Relaxed structures: Nb5Mo4

Films of Nb5Mo4 were cut with (0001) or (10-10) faces. Each has the bulk's composition, and bare surfaces. Indices refer to the conventional cell of the ordered crystal (P-3m1). On the cubic axes of the simpler crystal in which Nb and Mo aren't told apart, (0001) is of the type {111} and (10-10) is of the type {211}. The in-plane lattice was held at the bulk's, and all atoms relaxed.

The (0001) surface of Nb5Mo4 (P-3m1), 8.3 Å film, relaxed in r2SCAN:
9
Lattice="4.5556 0 0 -2.2778 3.9453 0 0 0 20.3013" pbc="T T F"
Nb 2.278 1.315 6.69
Mo 0 0 7.433
Nb 0 2.63 8.252
Mo 2.278 1.315 9.225
Nb 0 0 10.151
Mo 0 2.63 11.076
Nb 2.278 1.315 12.049
Mo 0 0 12.868
Nb 0 2.63 13.612

The (0001) surface of Nb5Mo4 (P-3m1), 8.3 Å film, relaxed in PBEsol:
9
Lattice="4.5196 0 0 -2.2598 3.9141 0 0 0 20.3013" pbc="T T F"
Nb 2.26 1.305 6.711
Mo 0 0 7.452
Nb 0 2.609 8.267
Mo 2.26 1.305 9.236
Nb 0 0 10.151
Mo 0 2.609 11.065
Nb 2.26 1.305 12.035
Mo 0 0 12.849
Nb 0 2.609 13.591

The (10-10) surface of Nb5Mo4 (P-3m1), 7.8 Å film, relaxed in r2SCAN:
18
Lattice="4.5556 0 0 0 8.4144 0 0 0 19.5234" pbc="T T F"
Nb 0 3.701 6.568
Nb 0 6.663 6.647
Mo 0 1.042 6.659
Nb 2.278 0.026 7.784
Mo 2.278 2.846 7.792
Mo 2.278 5.572 7.78
Nb 0 1.841 9.094
Nb 0 4.722 9.067
Mo 0 7.473 9.079
Mo 2.278 0.941 10.445
Nb 2.278 6.574 10.429
Nb 2.278 3.692 10.456
Mo 0 2.842 11.744
Mo 0 5.569 11.732
Nb 0 8.388 11.74
Nb 2.278 1.751 12.876
Mo 2.278 7.372 12.865
Nb 2.278 4.713 12.956

The (10-10) surface of Nb5Mo4 (P-3m1), 7.8 Å film, relaxed in PBEsol:
18
Lattice="4.5196 0 0 0 8.3489 0 0 0 19.5234" pbc="T T F"
Nb 0 3.679 6.597
Mo 0 1.029 6.686
Nb 0 6.602 6.665
Nb 2.26 0.027 7.794
Mo 2.26 2.822 7.809
Mo 2.26 5.534 7.798
Nb 0 1.828 9.107
Nb 0 4.682 9.078
Mo 0 7.417 9.087
Mo 2.26 0.932 10.436
Nb 2.26 3.667 10.445
Nb 2.26 6.52 10.417
Mo 0 2.815 11.726
Mo 0 5.527 11.715
Nb 0 8.322 11.729
Mo 2.26 7.32 12.837
Nb 2.26 1.747 12.859
Nb 2.26 4.67 12.927
